Relaxed surfaces of Ti6CN3 (P21/m)

Miller indices refer to the conventional cell with roughly a = 8.9 Å, b = 3.0 Å, c = 9.4 Å, beta = 115.4°. A slab's termination, or an adsorbate's site, needn't be the most stable one. Unless it was free, the lattice is the bulk crystal's, which may come from another functional.

A (20-1) slab (4 C, 12 N and 24 Ti atoms), relaxed in r2SCAN:
40
Lattice="2.9788 0 0 0 16.8985 0 0 0 22.0753" pbc="T T F"
C 0.745 4.838 7.526
Ti 2.234 14.565 7.646
N 0.745 1.755 7.654
Ti 2.234 6.338 7.726
N 0.745 7.897 7.713
Ti 2.234 3.348 7.767
Ti 0.745 12.005 7.807
Ti 2.234 0.429 7.854
Ti 2.234 9.245 8.015
N 0.745 13.911 8.822
N 2.234 11.234 8.938
Ti 0.745 4.812 9.64
Ti 0.745 1.871 9.764
N 2.234 6.28 9.776
N 2.234 0.399 9.927
Ti 0.745 7.666 9.865
Ti 2.234 13.141 10.029
Ti 0.745 15.815 10.02
C 2.234 3.374 10.119
Ti 0.745 10.559 10.216
Ti 2.234 5.954 11.859
Ti 0.745 3.372 12.046
C 0.745 13.139 11.956
Ti 2.234 0.698 12.055
N 0.745 16.114 12.148
Ti 2.234 8.847 12.21
N 0.745 10.233 12.299
Ti 2.234 14.642 12.312
Ti 2.234 11.701 12.435
N 0.745 5.279 13.137
N 2.234 2.602 13.253
Ti 0.745 7.268 14.06
Ti 0.745 16.084 14.221
Ti 2.234 4.508 14.268
Ti 0.745 10.175 14.349
Ti 0.745 13.165 14.308
Ti 0.745 1.948 14.429
N 2.234 8.616 14.362
N 2.234 14.758 14.421
C 2.234 11.675 14.549

A (20-1) slab with H added as an adsorbate (8 C, 1 H, 24 N and 48 Ti atoms), relaxed in r2SCAN with the first 40 atoms held:
81
Lattice="5.9575 0 0 0 16.8985 0 0 0 22.0753" pbc="T T F"
C 0.745 4.838 6.276
C 3.723 4.838 6.276
N 0.745 1.755 6.404
N 3.723 1.755 6.404
Ti 2.234 14.565 6.396
Ti 5.213 14.565 6.396
Ti 2.234 3.348 6.517
Ti 5.213 3.348 6.517
Ti 2.234 6.338 6.476
Ti 5.213 6.338 6.476
N 0.745 7.897 6.463
N 3.723 7.897 6.463
Ti 2.234 0.429 6.604
Ti 5.213 0.429 6.604
Ti 0.745 12.005 6.557
Ti 3.723 12.005 6.557
Ti 2.234 9.245 6.765
Ti 5.213 9.245 6.765
N 0.745 13.911 7.572
N 3.723 13.911 7.572
N 2.234 11.234 7.688
N 5.213 11.234 7.688
Ti 0.745 4.812 8.39
Ti 3.723 4.812 8.39
Ti 0.745 1.871 8.514
Ti 3.723 1.871 8.514
N 2.234 6.28 8.526
N 5.213 6.28 8.526
Ti 0.745 7.666 8.615
Ti 3.723 7.666 8.615
N 2.234 0.399 8.677
N 5.213 0.399 8.677
Ti 2.234 13.141 8.779
Ti 5.213 13.141 8.779
Ti 0.745 15.815 8.77
Ti 3.723 15.815 8.77
C 2.234 3.374 8.869
C 5.213 3.374 8.869
Ti 0.745 10.559 8.966
Ti 3.723 10.559 8.966
Ti 2.235 5.954 10.611
Ti 5.212 5.954 10.611
C 0.745 13.133 10.702
C 3.723 13.135 10.704
Ti 2.228 0.694 10.812
Ti 5.219 0.694 10.812
Ti 0.745 3.368 10.792
Ti 3.723 3.377 10.794
N 0.745 16.103 10.895
N 3.723 16.111 10.898
Ti 2.233 8.849 10.963
Ti 5.214 8.849 10.963
N 0.745 10.233 11.049
N 3.723 10.232 11.049
Ti 2.235 14.637 11.062
Ti 5.212 14.637 11.062
Ti 2.234 11.698 11.186
Ti 5.213 11.698 11.186
N 0.745 5.292 11.882
N 3.723 5.297 11.877
N 2.239 2.609 12.004
N 5.208 2.609 12.004
Ti 0.745 7.27 12.812
Ti 3.723 7.262 12.803
Ti 2.232 4.508 13.008
Ti 5.215 4.508 13.008
Ti 0.745 16.06 12.97
Ti 3.723 16.08 12.975
N 2.234 8.615 13.112
N 5.213 8.615 13.112
Ti 0.745 10.173 13.101
Ti 3.723 10.171 13.099
Ti 0.745 13.156 13.058
Ti 3.723 13.16 13.057
Ti 0.745 1.948 13.171
Ti 3.723 1.935 13.173
N 2.239 14.751 13.174
N 5.208 14.751 13.174
C 2.234 11.672 13.301
C 5.213 11.672 13.301
H 0.745 3.686 14.069

A (20-1) slab with H added as an adsorbate (8 C, 1 H, 24 N and 48 Ti atoms), relaxed in r2SCAN with the first 40 atoms held:
81
Lattice="5.9575 0 0 0 16.8985 0 0 0 22.0753" pbc="T T F"
C 0.745 4.838 6.276
C 3.723 4.838 6.276
N 0.745 1.755 6.404
N 3.723 1.755 6.404
Ti 2.234 14.565 6.396
Ti 5.213 14.565 6.396
Ti 2.234 3.348 6.517
Ti 5.213 3.348 6.517
Ti 2.234 6.338 6.476
Ti 5.213 6.338 6.476
N 0.745 7.897 6.463
N 3.723 7.897 6.463
Ti 2.234 0.429 6.604
Ti 5.213 0.429 6.604
Ti 0.745 12.005 6.557
Ti 3.723 12.005 6.557
Ti 2.234 9.245 6.765
Ti 5.213 9.245 6.765
N 0.745 13.911 7.572
N 3.723 13.911 7.572
N 2.234 11.234 7.688
N 5.213 11.234 7.688
Ti 0.745 4.812 8.39
Ti 3.723 4.812 8.39
Ti 0.745 1.871 8.514
Ti 3.723 1.871 8.514
N 2.234 6.28 8.526
N 5.213 6.28 8.526
Ti 0.745 7.666 8.615
Ti 3.723 7.666 8.615
N 2.234 0.399 8.677
N 5.213 0.399 8.677
Ti 2.234 13.141 8.779
Ti 5.213 13.141 8.779
Ti 0.745 15.815 8.77
Ti 3.723 15.815 8.77
C 2.234 3.374 8.869
C 5.213 3.374 8.869
Ti 0.745 10.559 8.966
Ti 3.723 10.559 8.966
Ti 5.213 5.942 10.614
Ti 2.234 5.964 10.61
C 0.745 13.137 10.709
C 3.723 13.137 10.709
Ti 2.234 0.699 10.805
Ti 5.213 0.697 10.809
Ti 0.763 3.369 10.784
Ti 3.705 3.369 10.784
N 0.745 16.114 10.899
N 3.723 16.114 10.899
Ti 2.234 8.844 10.968
Ti 5.213 8.838 10.973
N 0.744 10.228 11.051
N 3.724 10.228 11.051
Ti 2.234 14.641 11.066
Ti 5.213 14.641 11.063
Ti 2.234 11.699 11.186
Ti 5.213 11.697 11.186
N 5.213 2.587 11.928
N 0.741 5.276 11.896
N 3.727 5.276 11.896
N 2.234 2.597 12.013
Ti 0.743 7.255 12.821
Ti 3.725 7.255 12.821
Ti 5.213 4.436 13.02
Ti 2.234 4.502 12.999
Ti 0.74 16.083 12.974
Ti 3.728 16.083 12.974
N 2.234 8.609 13.115
N 5.213 8.609 13.121
Ti 0.745 10.17 13.102
Ti 3.723 10.17 13.102
Ti 0.745 13.162 13.059
Ti 3.723 13.162 13.059
Ti 0.72 1.973 13.2
Ti 3.748 1.973 13.2
N 2.234 14.763 13.178
N 5.213 14.757 13.172
C 2.234 11.673 13.3
C 5.213 11.673 13.3
H 5.213 2.899 14.278

A (20-1) slab with H added as an adsorbate (8 C, 1 H, 24 N and 48 Ti atoms), relaxed in r2SCAN with the first 40 atoms held:
81
Lattice="5.9575 0 0 0 16.8985 0 0 0 22.0753" pbc="T T F"
C 0.745 4.838 6.276
C 3.723 4.838 6.276
N 0.745 1.755 6.404
N 3.723 1.755 6.404
Ti 2.234 14.565 6.396
Ti 5.213 14.565 6.396
Ti 2.234 3.348 6.517
Ti 5.213 3.348 6.517
Ti 2.234 6.338 6.476
Ti 5.213 6.338 6.476
N 0.745 7.897 6.463
N 3.723 7.897 6.463
Ti 2.234 0.429 6.604
Ti 5.213 0.429 6.604
Ti 0.745 12.005 6.557
Ti 3.723 12.005 6.557
Ti 2.234 9.245 6.765
Ti 5.213 9.245 6.765
N 0.745 13.911 7.572
N 3.723 13.911 7.572
N 2.234 11.234 7.688
N 5.213 11.234 7.688
Ti 0.745 4.812 8.39
Ti 3.723 4.812 8.39
Ti 0.745 1.871 8.514
Ti 3.723 1.871 8.514
N 2.234 6.28 8.526
N 5.213 6.28 8.526
Ti 0.745 7.666 8.615
Ti 3.723 7.666 8.615
N 2.234 0.399 8.677
N 5.213 0.399 8.677
Ti 2.234 13.141 8.779
Ti 5.213 13.141 8.779
Ti 0.745 15.815 8.77
Ti 3.723 15.815 8.77
C 2.234 3.374 8.869
C 5.213 3.374 8.869
Ti 0.745 10.559 8.966
Ti 3.723 10.559 8.966
Ti 2.234 5.954 10.611
Ti 5.213 5.954 10.611
C 0.744 13.142 10.706
C 3.724 13.142 10.706
Ti 2.234 0.694 10.783
Ti 5.213 0.698 10.804
Ti 0.745 3.366 10.798
Ti 3.723 3.366 10.798
N 0.745 16.113 10.902
N 3.723 16.113 10.902
Ti 2.234 8.846 10.964
Ti 5.213 8.846 10.965
N 0.744 10.234 11.048
N 3.723 10.234 11.048
Ti 2.234 14.641 11.068
Ti 5.213 14.644 11.065
Ti 2.234 11.701 11.184
Ti 5.213 11.702 11.185
N 0.743 5.278 11.887
N 3.725 5.278 11.887
N 2.234 2.599 11.995
N 5.213 2.595 11.999
Ti 0.746 7.268 12.816
Ti 3.722 7.268 12.816
Ti 2.234 4.509 13.017
Ti 5.213 4.49 13.013
Ti 0.752 16.091 12.981
Ti 3.716 16.091 12.981
N 2.234 8.617 13.117
N 5.213 8.616 13.118
Ti 0.744 10.178 13.1
Ti 3.723 10.177 13.1
Ti 0.745 13.165 13.056
Ti 3.723 13.165 13.055
Ti 0.747 1.952 13.182
Ti 3.721 1.952 13.182
N 2.234 14.753 13.171
N 5.213 14.778 13.166
C 2.234 11.679 13.3
C 5.212 11.679 13.301
H 2.234 0.532 13.769

A (20-1) slab with OH added as an adsorbate (8 C, 1 H, 24 N, 1 O and 48 Ti atoms), relaxed in r2SCAN with the first 40 atoms held:
82
Lattice="5.9575 0 0 0 16.8985 0 0 0 22.0753" pbc="T T F"
C 0.745 4.838 6.276
C 3.723 4.838 6.276
N 0.745 1.755 6.404
N 3.723 1.755 6.404
Ti 2.234 14.565 6.396
Ti 5.213 14.565 6.396
Ti 2.234 3.348 6.517
Ti 5.213 3.348 6.517
Ti 2.234 6.338 6.476
Ti 5.213 6.338 6.476
N 0.745 7.897 6.463
N 3.723 7.897 6.463
Ti 2.234 0.429 6.604
Ti 5.213 0.429 6.604
Ti 0.745 12.005 6.557
Ti 3.723 12.005 6.557
Ti 2.234 9.245 6.765
Ti 5.213 9.245 6.765
N 0.745 13.911 7.572
N 3.723 13.911 7.572
N 2.234 11.234 7.688
N 5.213 11.234 7.688
Ti 0.745 4.812 8.39
Ti 3.723 4.812 8.39
Ti 0.745 1.871 8.514
Ti 3.723 1.871 8.514
N 2.234 6.28 8.526
N 5.213 6.28 8.526
Ti 0.745 7.666 8.615
Ti 3.723 7.666 8.615
N 2.234 0.399 8.677
N 5.213 0.399 8.677
Ti 2.234 13.141 8.779
Ti 5.213 13.141 8.779
Ti 0.745 15.815 8.77
Ti 3.723 15.815 8.77
C 2.234 3.374 8.869
C 5.213 3.374 8.869
Ti 0.745 10.559 8.966
Ti 3.723 10.559 8.966
Ti 2.236 5.962 10.619
Ti 5.211 5.963 10.619
C 0.745 13.134 10.702
C 3.723 13.132 10.701
Ti 2.233 0.686 10.798
Ti 5.214 0.686 10.798
Ti 0.745 3.378 10.798
Ti 3.723 3.387 10.788
N 0.745 16.105 10.897
N 3.723 16.103 10.89
Ti 2.23 8.844 10.967
Ti 5.216 8.844 10.967
N 0.745 10.234 11.046
N 3.723 10.227 11.05
Ti 2.235 14.635 11.064
Ti 5.212 14.635 11.064
Ti 2.234 11.698 11.186
Ti 5.213 11.698 11.186
N 0.744 5.299 11.897
N 3.723 5.301 11.869
N 2.233 2.619 12.008
N 5.214 2.62 12.007
Ti 3.723 7.249 12.833
Ti 0.744 7.286 12.792
Ti 2.239 4.522 13.033
Ti 5.207 4.522 13.033
Ti 0.745 16.068 12.973
Ti 3.723 16.075 12.972
Ti 3.723 1.901 13.124
N 2.237 8.618 13.12
N 5.209 8.618 13.12
Ti 0.745 10.177 13.101
Ti 3.723 10.17 13.099
Ti 0.745 13.159 13.056
Ti 3.723 13.159 13.058
Ti 0.744 1.954 13.176
N 2.238 14.755 13.177
N 5.209 14.755 13.177
C 2.233 11.673 13.301
C 5.213 11.673 13.301
O 0.746 3.719 14.347
H 0.748 3.771 15.306

A (20-1) slab with OH added as an adsorbate (8 C, 1 H, 24 N, 1 O and 48 Ti atoms), relaxed in r2SCAN with the first 40 atoms held:
82
Lattice="5.9575 0 0 0 16.8985 0 0 0 22.0753" pbc="T T F"
C 0.745 4.838 6.276
C 3.723 4.838 6.276
N 0.745 1.755 6.404
N 3.723 1.755 6.404
Ti 2.234 14.565 6.396
Ti 5.213 14.565 6.396
Ti 2.234 3.348 6.517
Ti 5.213 3.348 6.517
Ti 2.234 6.338 6.476
Ti 5.213 6.338 6.476
N 0.745 7.897 6.463
N 3.723 7.897 6.463
Ti 2.234 0.429 6.604
Ti 5.213 0.429 6.604
Ti 0.745 12.005 6.557
Ti 3.723 12.005 6.557
Ti 2.234 9.245 6.765
Ti 5.213 9.245 6.765
N 0.745 13.911 7.572
N 3.723 13.911 7.572
N 2.234 11.234 7.688
N 5.213 11.234 7.688
Ti 0.745 4.812 8.39
Ti 3.723 4.812 8.39
Ti 0.745 1.871 8.514
Ti 3.723 1.871 8.514
N 2.234 6.28 8.526
N 5.213 6.28 8.526
Ti 0.745 7.666 8.615
Ti 3.723 7.666 8.615
N 2.234 0.399 8.677
N 5.213 0.399 8.677
Ti 2.234 13.141 8.779
Ti 5.213 13.141 8.779
Ti 0.745 15.815 8.77
Ti 3.723 15.815 8.77
C 2.234 3.374 8.869
C 5.213 3.374 8.869
Ti 0.745 10.559 8.966
Ti 3.723 10.559 8.966
Ti 2.234 5.954 10.62
Ti 5.213 5.978 10.609
C 0.745 13.131 10.701
C 3.723 13.131 10.701
Ti 2.234 0.696 10.816
Ti 5.213 0.699 10.809
Ti 0.733 3.37 10.784
Ti 3.736 3.37 10.784
N 0.744 16.112 10.897
N 3.724 16.112 10.897
Ti 2.234 8.832 10.98
Ti 5.213 8.84 10.975
N 0.745 10.222 11.052
N 3.722 10.222 11.052
Ti 2.234 14.638 11.064
Ti 5.213 14.637 11.061
Ti 2.234 11.694 11.187
Ti 5.213 11.695 11.186
N 2.235 2.593 11.943
N 0.749 5.279 11.886
N 3.72 5.279 11.885
N 5.213 2.611 11.983
Ti 0.747 7.249 12.842
Ti 3.721 7.249 12.842
Ti 2.235 4.465 13.037
Ti 5.213 4.503 12.973
Ti 0.74 16.084 12.964
Ti 3.728 16.084 12.964
N 2.234 8.606 13.13
N 5.213 8.606 13.126
Ti 0.744 10.169 13.103
Ti 3.724 10.168 13.103
Ti 0.745 13.16 13.055
Ti 3.723 13.16 13.055
Ti 0.743 1.99 13.221
Ti 3.726 1.991 13.221
N 2.234 14.764 13.172
N 5.213 14.758 13.172
C 2.234 11.672 13.302
C 5.213 11.673 13.3
O 2.234 2.815 14.455
H 2.238 2.963 15.404

A (20-1) slab with OH added as an adsorbate (8 C, 1 H, 24 N, 1 O and 48 Ti atoms), relaxed in r2SCAN with the first 40 atoms held:
82
Lattice="5.9575 0 0 0 16.8985 0 0 0 22.0753" pbc="T T F"
C 0.745 4.838 6.276
C 3.723 4.838 6.276
N 0.745 1.755 6.404
N 3.723 1.755 6.404
Ti 2.234 14.565 6.396
Ti 5.213 14.565 6.396
Ti 2.234 3.348 6.517
Ti 5.213 3.348 6.517
Ti 2.234 6.338 6.476
Ti 5.213 6.338 6.476
N 0.745 7.897 6.463
N 3.723 7.897 6.463
Ti 2.234 0.429 6.604
Ti 5.213 0.429 6.604
Ti 0.745 12.005 6.557
Ti 3.723 12.005 6.557
Ti 2.234 9.245 6.765
Ti 5.213 9.245 6.765
N 0.745 13.911 7.572
N 3.723 13.911 7.572
N 2.234 11.234 7.688
N 5.213 11.234 7.688
Ti 0.745 4.812 8.39
Ti 3.723 4.812 8.39
Ti 0.745 1.871 8.514
Ti 3.723 1.871 8.514
N 2.234 6.28 8.526
N 5.213 6.28 8.526
Ti 0.745 7.666 8.615
Ti 3.723 7.666 8.615
N 2.234 0.399 8.677
N 5.213 0.399 8.677
Ti 2.234 13.141 8.779
Ti 5.213 13.141 8.779
Ti 0.745 15.815 8.77
Ti 3.723 15.815 8.77
C 2.234 3.374 8.869
C 5.213 3.374 8.869
Ti 0.745 10.559 8.966
Ti 3.723 10.559 8.966
Ti 2.234 5.952 10.613
Ti 5.213 5.96 10.608
C 0.746 13.14 10.712
C 3.722 13.14 10.712
Ti 2.234 0.705 10.808
Ti 5.213 0.684 10.775
Ti 0.743 3.368 10.8
Ti 3.725 3.368 10.8
N 0.746 16.111 10.91
N 3.722 16.111 10.91
Ti 2.234 8.841 10.966
Ti 5.213 8.842 10.964
N 0.746 10.23 11.048
N 3.723 10.23 11.048
Ti 2.234 14.648 11.071
Ti 5.213 14.64 11.064
Ti 2.234 11.699 11.185
Ti 5.213 11.695 11.18
N 0.748 5.281 11.889
N 3.72 5.28 11.889
N 2.235 2.599 11.996
N 5.213 2.595 11.997
Ti 0.744 7.267 12.82
Ti 3.725 7.267 12.82
Ti 2.234 4.483 13.019
Ti 5.213 4.527 13.016
Ti 0.74 13.161 13.048
Ti 3.729 13.161 13.048
Ti 0.716 16.096 12.995
Ti 3.752 16.096 12.995
N 2.234 8.617 13.12
N 5.213 8.616 13.121
Ti 0.746 10.174 13.098
Ti 3.723 10.174 13.098
Ti 0.734 1.954 13.178
Ti 3.735 1.953 13.178
N 5.213 14.717 13.163
N 2.234 14.803 13.156
C 2.234 11.676 13.305
C 5.213 11.674 13.293
O 5.215 0.578 14.135
H 5.215 0.52 15.099

A (20-1) slab (8 C, 24 N and 48 Ti atoms), relaxed in HSE06+D4 with the first 40 atoms held:
80
Lattice="5.9575 0 0 0 16.8985 0 0 0 22.0753" pbc="T T F"
C 0.745 4.838 6.276
C 3.723 4.838 6.276
N 0.745 1.755 6.404
N 3.723 1.755 6.404
Ti 2.234 14.565 6.396
Ti 5.213 14.565 6.396
Ti 2.234 3.348 6.517
Ti 5.213 3.348 6.517
Ti 2.234 6.338 6.476
Ti 5.213 6.338 6.476
N 0.745 7.897 6.463
N 3.723 7.897 6.463
Ti 2.234 0.429 6.604
Ti 5.213 0.429 6.604
Ti 0.745 12.005 6.557
Ti 3.723 12.005 6.557
Ti 2.234 9.245 6.765
Ti 5.213 9.245 6.765
N 0.745 13.911 7.572
N 3.723 13.911 7.572
N 2.234 11.234 7.688
N 5.213 11.234 7.688
Ti 0.745 4.812 8.39
Ti 3.723 4.812 8.39
Ti 0.745 1.871 8.514
Ti 3.723 1.871 8.514
N 2.234 6.28 8.526
N 5.213 6.28 8.526
Ti 0.745 7.666 8.615
Ti 3.723 7.666 8.615
N 2.234 0.399 8.677
N 5.213 0.399 8.677
Ti 2.234 13.141 8.779
Ti 5.213 13.141 8.779
Ti 0.745 15.815 8.77
Ti 3.723 15.815 8.77
C 2.234 3.374 8.869
C 5.213 3.374 8.869
Ti 0.745 10.559 8.966
Ti 3.723 10.559 8.966
Ti 2.234 5.915 10.559
Ti 5.213 5.915 10.559
C 0.745 13.154 10.69
C 3.723 13.154 10.69
Ti 2.234 0.687 10.768
Ti 5.213 0.687 10.768
Ti 0.745 3.358 10.767
Ti 3.723 3.358 10.767
Ti 2.234 8.902 10.857
Ti 5.213 8.902 10.857
N 0.745 16.102 10.857
N 3.723 16.102 10.857
N 0.745 10.276 11.002
N 3.723 10.276 11.002
Ti 2.234 14.641 11.027
Ti 5.213 14.641 11.027
Ti 2.234 11.721 11.142
Ti 5.213 11.721 11.142
N 0.745 5.27 11.815
N 3.723 5.27 11.815
N 2.234 2.604 11.966
N 5.213 2.604 11.966
Ti 0.745 7.296 12.65
Ti 3.723 7.296 12.65
Ti 2.234 4.52 12.938
Ti 5.213 4.52 12.938
Ti 0.745 16.081 12.914
Ti 3.723 16.081 12.914
N 2.234 8.621 12.982
N 5.213 8.621 12.982
Ti 0.745 10.18 13.008
Ti 3.723 10.18 13.008
Ti 0.745 13.166 12.991
Ti 3.723 13.166 12.991
Ti 0.745 1.946 13.114
Ti 3.723 1.946 13.114
N 2.234 14.761 13.113
N 5.213 14.761 13.113
C 2.234 11.675 13.226
C 5.213 11.675 13.226

A (20-1) slab with H added as an adsorbate (8 C, 1 H, 24 N and 48 Ti atoms), relaxed in HSE06+D4 with the first 40 atoms held:
81
Lattice="5.9575 0 0 0 16.8985 0 0 0 22.0753" pbc="T T F"
C 0.745 4.838 6.276
C 3.723 4.838 6.276
N 0.745 1.755 6.404
N 3.723 1.755 6.404
Ti 2.234 14.565 6.396
Ti 5.213 14.565 6.396
Ti 2.234 3.348 6.517
Ti 5.213 3.348 6.517
Ti 2.234 6.338 6.476
Ti 5.213 6.338 6.476
N 0.745 7.897 6.463
N 3.723 7.897 6.463
Ti 2.234 0.429 6.604
Ti 5.213 0.429 6.604
Ti 0.745 12.005 6.557
Ti 3.723 12.005 6.557
Ti 2.234 9.245 6.765
Ti 5.213 9.245 6.765
N 0.745 13.911 7.572
N 3.723 13.911 7.572
N 2.234 11.234 7.688
N 5.213 11.234 7.688
Ti 0.745 4.812 8.39
Ti 3.723 4.812 8.39
Ti 0.745 1.871 8.514
Ti 3.723 1.871 8.514
N 2.234 6.28 8.526
N 5.213 6.28 8.526
Ti 0.745 7.666 8.615
Ti 3.723 7.666 8.615
N 2.234 0.399 8.677
N 5.213 0.399 8.677
Ti 2.234 13.141 8.779
Ti 5.213 13.141 8.779
Ti 0.745 15.815 8.77
Ti 3.723 15.815 8.77
C 2.234 3.374 8.869
C 5.213 3.374 8.869
Ti 0.745 10.559 8.966
Ti 3.723 10.559 8.966
Ti 2.236 5.921 10.564
Ti 5.21 5.921 10.564
C 0.745 13.152 10.678
C 3.723 13.153 10.681
Ti 2.226 0.686 10.775
Ti 5.221 0.686 10.775
Ti 0.745 3.351 10.762
Ti 3.723 3.364 10.764
Ti 2.234 8.907 10.86
Ti 5.213 8.907 10.86
N 0.745 16.093 10.853
N 3.723 16.103 10.856
N 0.745 10.277 11.004
N 3.723 10.278 11.004
Ti 2.235 14.639 11.027
Ti 5.212 14.639 11.027
Ti 2.234 11.721 11.142
Ti 5.213 11.721 11.142
N 0.745 5.284 11.8
N 3.723 5.292 11.806
N 2.243 2.606 11.96
N 5.204 2.606 11.96
Ti 0.745 7.301 12.66
Ti 3.723 7.295 12.654
Ti 2.225 4.522 12.924
Ti 5.222 4.522 12.924
Ti 0.745 16.061 12.91
Ti 3.723 16.079 12.917
N 2.233 8.625 12.984
N 5.213 8.625 12.984
Ti 0.745 10.185 13.012
Ti 3.723 10.183 13.011
Ti 0.745 13.164 12.99
Ti 3.723 13.168 12.989
Ti 0.745 1.949 13.098
Ti 3.723 1.945 13.112
N 2.239 14.757 13.115
N 5.208 14.757 13.115
C 2.234 11.676 13.227
C 5.213 11.676 13.227
H 0.745 3.701 13.982

A (20-1) slab with H added as an adsorbate (8 C, 1 H, 24 N and 48 Ti atoms), relaxed in HSE06+D4 with the first 40 atoms held:
81
Lattice="5.9575 0 0 0 16.8985 0 0 0 22.0753" pbc="T T F"
C 0.745 4.838 6.276
C 3.723 4.838 6.276
N 0.745 1.755 6.404
N 3.723 1.755 6.404
Ti 2.234 14.565 6.396
Ti 5.213 14.565 6.396
Ti 2.234 3.348 6.517
Ti 5.213 3.348 6.517
Ti 2.234 6.338 6.476
Ti 5.213 6.338 6.476
N 0.745 7.897 6.463
N 3.723 7.897 6.463
Ti 2.234 0.429 6.604
Ti 5.213 0.429 6.604
Ti 0.745 12.005 6.557
Ti 3.723 12.005 6.557
Ti 2.234 9.245 6.765
Ti 5.213 9.245 6.765
N 0.745 13.911 7.572
N 3.723 13.911 7.572
N 2.234 11.234 7.688
N 5.213 11.234 7.688
Ti 0.745 4.812 8.39
Ti 3.723 4.812 8.39
Ti 0.745 1.871 8.514
Ti 3.723 1.871 8.514
N 2.234 6.28 8.526
N 5.213 6.28 8.526
Ti 0.745 7.666 8.615
Ti 3.723 7.666 8.615
N 2.234 0.399 8.677
N 5.213 0.399 8.677
Ti 2.234 13.141 8.779
Ti 5.213 13.141 8.779
Ti 0.745 15.815 8.77
Ti 3.723 15.815 8.77
C 2.234 3.374 8.869
C 5.213 3.374 8.869
Ti 0.745 10.559 8.966
Ti 3.723 10.559 8.966
Ti 2.234 5.927 10.558
Ti 5.213 5.902 10.563
C 0.745 13.161 10.691
C 3.723 13.161 10.691
Ti 2.234 0.696 10.769
Ti 5.213 0.693 10.776
Ti 0.763 3.352 10.752
Ti 3.705 3.352 10.752
Ti 2.234 8.907 10.86
Ti 5.213 8.905 10.866
N 0.746 16.11 10.86
N 3.722 16.11 10.86
N 0.744 10.28 11.004
N 3.724 10.28 11.004
Ti 2.234 14.649 11.031
Ti 5.213 14.649 11.028
Ti 2.234 11.726 11.143
Ti 5.213 11.724 11.142
N 0.742 5.266 11.82
N 3.726 5.266 11.82
N 5.213 2.585 11.882
N 2.234 2.6 11.968
Ti 0.743 7.291 12.657
Ti 3.725 7.291 12.657
Ti 5.213 4.449 12.939
Ti 2.234 4.504 12.917
Ti 0.739 16.089 12.917
Ti 3.729 16.089 12.917
N 2.234 8.619 12.979
N 5.213 8.621 12.985
Ti 0.744 10.184 13.011
Ti 3.724 10.184 13.011
Ti 0.744 13.172 12.991
Ti 3.724 13.172 12.991
Ti 0.72 1.983 13.139
Ti 3.748 1.983 13.139
N 2.234 14.774 13.117
N 5.213 14.764 13.111
C 2.234 11.679 13.227
C 5.213 11.681 13.227
H 5.213 2.918 14.199

A (20-1) slab with OH added as an adsorbate (8 C, 1 H, 24 N, 1 O and 48 Ti atoms), relaxed in HSE06+D4 with the first 40 atoms held:
82
Lattice="5.9575 0 0 0 16.8985 0 0 0 22.0753" pbc="T T F"
C 0.745 4.838 6.276
C 3.723 4.838 6.276
N 0.745 1.755 6.404
N 3.723 1.755 6.404
Ti 2.234 14.565 6.396
Ti 5.213 14.565 6.396
Ti 2.234 3.348 6.517
Ti 5.213 3.348 6.517
Ti 2.234 6.338 6.476
Ti 5.213 6.338 6.476
N 0.745 7.897 6.463
N 3.723 7.897 6.463
Ti 2.234 0.429 6.604
Ti 5.213 0.429 6.604
Ti 0.745 12.005 6.557
Ti 3.723 12.005 6.557
Ti 2.234 9.245 6.765
Ti 5.213 9.245 6.765
N 0.745 13.911 7.572
N 3.723 13.911 7.572
N 2.234 11.234 7.688
N 5.213 11.234 7.688
Ti 0.745 4.812 8.39
Ti 3.723 4.812 8.39
Ti 0.745 1.871 8.514
Ti 3.723 1.871 8.514
N 2.234 6.28 8.526
N 5.213 6.28 8.526
Ti 0.745 7.666 8.615
Ti 3.723 7.666 8.615
N 2.234 0.399 8.677
N 5.213 0.399 8.677
Ti 2.234 13.141 8.779
Ti 5.213 13.141 8.779
Ti 0.745 15.815 8.77
Ti 3.723 15.815 8.77
C 2.234 3.374 8.869
C 5.213 3.374 8.869
Ti 0.745 10.559 8.966
Ti 3.723 10.559 8.966
Ti 2.237 5.929 10.569
Ti 5.211 5.929 10.569
C 0.745 13.149 10.677
C 3.723 13.149 10.681
Ti 2.23 0.67 10.759
Ti 5.217 0.67 10.759
Ti 0.745 3.364 10.772
Ti 3.724 3.378 10.755
N 0.745 16.091 10.849
N 3.723 16.092 10.846
Ti 2.231 8.901 10.864
Ti 5.216 8.901 10.864
N 0.744 10.277 11.001
N 3.723 10.272 11.003
Ti 2.235 14.634 11.032
Ti 5.212 14.634 11.032
Ti 2.234 11.719 11.144
Ti 5.212 11.719 11.144
N 0.745 5.301 11.816
N 3.724 5.293 11.793
N 2.241 2.627 11.964
N 5.206 2.627 11.964
Ti 0.745 7.311 12.635
Ti 3.723 7.279 12.68
Ti 0.745 16.068 12.912
Ti 3.723 16.073 12.912
Ti 2.233 4.547 12.952
Ti 5.214 4.547 12.952
N 2.239 8.626 12.99
N 5.209 8.625 12.99
Ti 0.744 10.186 13.012
Ti 3.722 10.178 13.011
Ti 0.744 13.166 12.988
Ti 3.723 13.166 12.991
Ti 3.724 1.91 13.059
Ti 0.745 1.955 13.092
N 2.239 14.761 13.122
N 5.208 14.761 13.122
C 2.233 11.675 13.231
C 5.213 11.675 13.231
O 0.745 3.719 14.251
H 0.745 3.765 15.209
